Relaxed structures: R-3m Bi(01-12) on P-3m1 Ba5Nb4O15(0001)

4 cells of Bi(01-12) on 3 of Ba5Nb4O15(0001), with [4-1-3-1] along [1-100]; the film is strained by +4.6% and −4.0% in the plane and −0.3% along its normal. The learned potential PET-MAD placed the film on the substrate, for up to three pairs of terminations. DFT then relaxed up to 6 Å on each side of the interface, with the rest of the substrate held and the rest of the film rigid, and the same atoms of each slab alone.

The interface (Ba30Bi32Nb24O90), relaxed in r2SCAN+rVV10:
176
Lattice="0 10.0268 0 -8.6835 -5.0134 0 0 0 48" pbc="T T F"
Ba -8.682 -1.667 6.918
Ba -2.893 -1.667 6.918
Ba -5.788 3.347 6.918
O -7.272 -4.188 7.173
O -5.784 -1.636 7.178
O -7.212 0.81 7.177
O -4.378 0.825 7.173
O -1.423 0.81 7.177
O -8.678 3.378 7.178
O -2.889 3.378 7.178
O -4.318 5.823 7.177
O -1.483 5.839 7.173
Nb -5.789 0.001 7.992
Nb -0.001 0.001 7.992
Nb -2.895 5.015 7.992
Ba -5.79 -3.342 9.233
Ba -2.895 1.672 9.233
Ba -0.001 6.685 9.233
O -7.273 -0.859 9.488
O -4.302 -0.856 9.485
O -5.79 1.716 9.486
O -0.002 1.716 9.486
O -7.197 4.158 9.485
O -4.378 4.155 9.488
O -1.408 4.158 9.485
O -2.896 6.729 9.486
O -1.484 9.168 9.488
Nb -2.894 -1.67 10.532
Nb -5.789 3.344 10.532
Nb 0 3.344 10.532
O -7.236 -2.507 11.763
O -4.342 -2.507 11.763
Ba -5.789 0 11.763
O -2.894 0 11.763
Ba 0 0 11.763
O -7.236 2.507 11.763
O -4.342 2.507 11.763
O -1.447 2.507 11.763
O -5.789 5.013 11.763
Ba -2.894 5.013 11.763
O 0 5.013 11.763
O -1.447 7.52 11.763
Nb -5.789 -3.342 13.001
Nb -2.894 1.671 13.001
Nb 0 6.685 13.001
O -7.215 -4.165 14.025
O -5.789 -1.696 14.025
O -7.258 0.848 14.025
O -4.32 0.848 14.025
O -1.469 0.848 14.025
O -2.894 3.317 14.025
O -4.363 5.861 14.025
O -1.426 5.861 14.025
O 0 8.331 14.025
Ba -2.894 -1.671 14.22
Ba -5.789 3.342 14.22
Ba 0 3.342 14.22
Nb -5.789 0 15.497
Nb 0 0 15.497
Nb -2.894 5.013 15.497
O -7.215 -0.823 16.324
O -4.363 -0.823 16.324
O -1.426 -0.823 16.324
O -5.789 1.647 16.324
O 0 1.647 16.324
O -7.258 4.19 16.324
O -4.321 4.19 16.324
O -1.468 4.19 16.324
O -2.894 6.66 16.324
Ba -5.789 -3.342 16.802
Ba -2.894 1.671 16.802
Ba 0 6.685 16.802
Ba -2.894 -1.671 18.478
Ba -5.789 3.342 18.478
Ba 0 3.342 18.478
O -7.258 -4.19 18.956
O -5.789 -1.647 18.956
O -7.215 0.823 18.956
O -4.363 0.823 18.956
O -1.426 0.823 18.956
O -2.894 3.367 18.956
O -4.321 5.837 18.956
O -1.468 5.837 18.956
O 0 8.38 18.956
Nb -5.789 0 19.783
Nb 0 0 19.783
Nb -2.894 5.013 19.783
Ba -5.789 -3.342 21.06
Ba -2.894 1.671 21.06
Ba 0 6.685 21.06
O -7.258 -0.848 21.254
O -4.32 -0.848 21.254
O -1.469 -0.848 21.254
O -5.789 1.696 21.254
O 0 1.696 21.254
O -7.215 4.165 21.254
O -4.363 4.165 21.254
O -1.426 4.165 21.254
O -2.894 6.709 21.254
Nb -2.894 -1.671 22.278
Nb -5.789 3.342 22.278
Nb 0 3.342 22.278
O -7.236 -2.507 23.516
O -4.342 -2.507 23.516
Ba -5.789 0 23.516
O -2.894 0 23.516
Ba 0 0 23.516
O -7.236 2.507 23.516
O -4.342 2.507 23.516
O -1.447 2.507 23.516
O -5.789 5.013 23.516
Ba -2.894 5.013 23.516
O 0 5.013 23.516
O -1.447 7.52 23.516
Nb -5.791 -3.341 24.74
Nb -2.896 1.671 24.74
Nb 0 6.685 24.741
O -5.816 -1.712 25.79
O -4.294 0.833 25.787
O -7.258 0.88 25.79
O -1.471 0.878 25.791
O -2.923 3.304 25.788
O -7.191 5.847 25.788
O -1.402 5.849 25.79
O -4.364 5.891 25.788
O -0.028 8.317 25.786
Ba -2.898 -1.668 26.035
Ba -5.793 3.341 26.035
Ba 0 3.345 26.04
Nb -8.682 -5.009 27.276
Nb -5.796 0.004 27.285
Nb -2.899 5.011 27.271
O -8.589 -3.379 28.101
O -4.423 -0.897 28.103
O -7.256 -0.731 28.103
O -1.456 -0.743 28.105
O -5.688 1.637 28.102
O -7.315 4.118 28.096
O -1.534 4.117 28.099
O -4.358 4.275 28.1
O -2.811 6.645 28.104
Ba -2.902 1.669 28.33
Ba -5.782 6.684 28.33
Ba -0.028 6.705 28.338
Bi -3.194 -1.794 31.262
Bi -5.381 4.408 31.365
Bi -2.496 5.294 31.429
Bi -0.981 1.998 31.465
Bi -0.309 9.098 31.455
Bi -6.813 -2.191 31.619
Bi -7.546 0.678 31.587
Bi -4.692 1.504 31.558
Bi -3.489 -1.634 34.389
Bi -1.388 2.181 34.526
Bi -8.664 3.877 34.546
Bi -5.717 4.622 34.46
Bi -2.196 5.113 34.534
Bi -6.397 -2.462 34.632
Bi -7.963 0.933 34.606
Bi -4.276 1.295 34.6
Bi -6.833 -2.218 37.987
Bi -3.241 -1.783 37.971
Bi -7.583 0.724 37.971
Bi -4.662 1.542 37.987
Bi -1.07 1.977 37.971
Bi -5.412 4.484 37.971
Bi -2.491 5.302 37.987
Bi -0.32 9.062 37.987
Bi -3.566 -1.598 41.017
Bi -7.907 0.909 41.017
Bi -1.395 2.162 41.017
Bi -5.737 4.669 41.017
Bi -6.457 -2.436 41.059
Bi -4.287 1.324 41.059
Bi -8.628 3.831 41.059
Bi -2.116 5.084 41.059

The strained slab of R-3m Bi(01-12) alone (Bi32), relaxed in r2SCAN+rVV10:
32
Lattice="0 10.0268 0 -8.6835 -5.0134 0 0 0 23.04" pbc="T T F"
Bi -3.306 -1.724 6.724
Bi -7.647 0.782 6.724
Bi -1.136 2.036 6.724
Bi -5.476 4.542 6.725
Bi -6.939 -2.134 6.76
Bi -4.768 1.627 6.759
Bi -2.596 5.387 6.76
Bi -0.426 9.147 6.759
Bi -6.574 -2.345 9.839
Bi -3.662 -1.52 9.806
Bi -8.004 0.987 9.806
Bi -4.403 1.415 9.838
Bi -1.491 2.241 9.806
Bi -5.833 4.748 9.806
Bi -2.232 5.176 9.839
Bi -0.061 8.936 9.838
Bi -3.296 -1.692 13.234
Bi -7.638 0.815 13.234
Bi -1.126 2.069 13.234
Bi -5.467 4.575 13.234
Bi -6.888 -2.127 13.251
Bi -4.717 1.633 13.251
Bi -2.546 5.393 13.251
Bi -0.375 9.153 13.251
Bi -6.513 -2.345 16.322
Bi -3.621 -1.507 16.281
Bi -7.963 1 16.281
Bi -4.342 1.415 16.322
Bi -1.45 2.253 16.281
Bi -5.792 4.76 16.281
Bi -2.171 5.175 16.322
Bi 0 8.935 16.322
